Relaxed crystal structures

ZnAu2O4 (C2/m), relaxed in HSEsol:
{"group": "C2/m", "cell": {"a": 10.978, "b": 5.226, "c": 6.054, "beta": 104.76}, "sites": [["Zn", "4i", 0.3057, 0, 0.1628], ["Au", "2a", 0, 0, 0], ["Au", "2c", 0, 0, 0.5], ["Au", "4i", 0.3697, 0, 0.6844], ["O", "8j", 0.1326, 0.2595, 0.5628], ["O", "8j", 0.1403, 0.2488, 0.0727]]}

SrZnO2 (P4/mmm), relaxed in r2SCAN:
{"group": "P4/mmm", "cell": {"a": 4.033, "c": 3.391}, "sites": [["Zn", "1a", 0, 0, 0], ["Sr", "1d", 0.5, 0.5, 0.5], ["O", "2f", 0, 0.5, 0]]}

Pr2ZnO4 (P42/ncm), relaxed in HSEsol:
{"group": "P4_2/ncm", "origin": 2, "cell": {"a": 5.523, "c": 12.284}, "sites": [["Zn", "4d", 0, 0, 0], ["Pr", "8i", 0.9846, 0.9846, 0.3632], ["O", "4e", 0.25, 0.25, 0.9738], ["O", "4a", 0.75, 0.25, 0], ["O", "8i", 0.0528, 0.0528, 0.1813]]}

Nd2ZnO4 (P42/ncm), relaxed in r2SCAN:
{"group": "P4_2/ncm", "origin": 2, "cell": {"a": 5.565, "c": 12.236}, "sites": [["Zn", "4d", 0, 0, 0], ["Nd", "8i", 0.983, 0.983, 0.3626], ["O", "4e", 0.25, 0.25, 0.9702], ["O", "4a", 0.75, 0.25, 0], ["O", "8i", 0.0572, 0.0572, 0.1828]]}
